Trigonal MgYCuAs2 from first principles

MgYCuAs2 was built from MgYCuP2 (P3m1; itself a constructed crystal) by replacing P by As.

How was it computed?
The geometry is from r2SCAN (VASP, 500 eV cutoff) under symmetry constraints. Single-point runs followed with the hybrid HSE06 (VASP). Values from PBEsol (VASP) follow a separate relaxation.

Computing times, on virtual CPUs of a shared Intel Xeon server
Method | k-points | One run
r2SCAN (VASP) | 8×8×4 | not given
r2SCAN (GPAW) | 8×8×4 | 2 min on 2 CPUs
PBEsol (VASP) | 8×8×4 | not given
mBJ (VASP) | 8×8×4 | not given
MS-B86bl (VASP) | 8×8×4 | not given
HSE06 (VASP) | 4×4×2 | not given
HSE12s (VASP) | 4×4×2 | not given
RPA@r2SCAN (VASP) | n/a | not given
One run is the wall time to compute the 5-atom cell from scratch, at fixed geometry with those k-points, plus any analysis of its bands, orbitals and charges, which differs between methods. The RPA's time for a cell covers about twenty starts of its program, on the primitive cell and several k-meshes, which count as one run.

Where are the atoms?
data_MgYCuAs2
_symmetry_space_group_name_H-M 'P3m1'
_symmetry_Int_Tables_number 156
_cell_length_a 4.154
_cell_length_b 4.154
_cell_length_c 6.874
_cell_angle_alpha 90
_cell_angle_beta 90
_cell_angle_gamma 120
loop_
_atom_site_label
_atom_site_fract_x
_atom_site_fract_y
_atom_site_fract_z
Mg1 0.3333 0.6667 0.4014
As1 0.3333 0.6667 0.7721
As2 0.6667 0.3333 0.2602
Cu1 0.6667 0.3333 0.6689
Y1 0 0 0.0009

What does the calculation predict?
Property | Method and value
Band gap (eV) | r2SCAN gives 0.50, HSE06 gives 0.85, PBEsol gives 0.21
Formation energy (eV/atom) | r2SCAN gives −1.000, PBEsol gives −0.830
Volume per atom (Å³) | r2SCAN gives 20.55, PBEsol gives 20.08
Bulk modulus (GPa) | r2SCAN gives 71, PBEsol gives 76
Harmonic-mean electron mass (m_e) | r2SCAN gives 0.501
Harmonic-mean hole mass (m_e) | r2SCAN gives 0.24

In r2SCAN the gap is indirect; the valence edge is mainly As p and Cu d. Local-orbital vdW-DF2 in the program SIESTA disagrees on the volume per atom, giving 22.37 Å³.

What is known of its stability?
At 0 K, PBEsol finds no imaginary vibration at the zone centre. The RPA's numerical error is about 5 meV per atom in a crystal with a clear gap and 15 in one without, or at times three times that, so it doesn't resolve smaller differences. In RPA@r2SCAN (VASP), at the r2SCAN geometry, this crystal's formation energy from the elements is −0.975 eV/atom.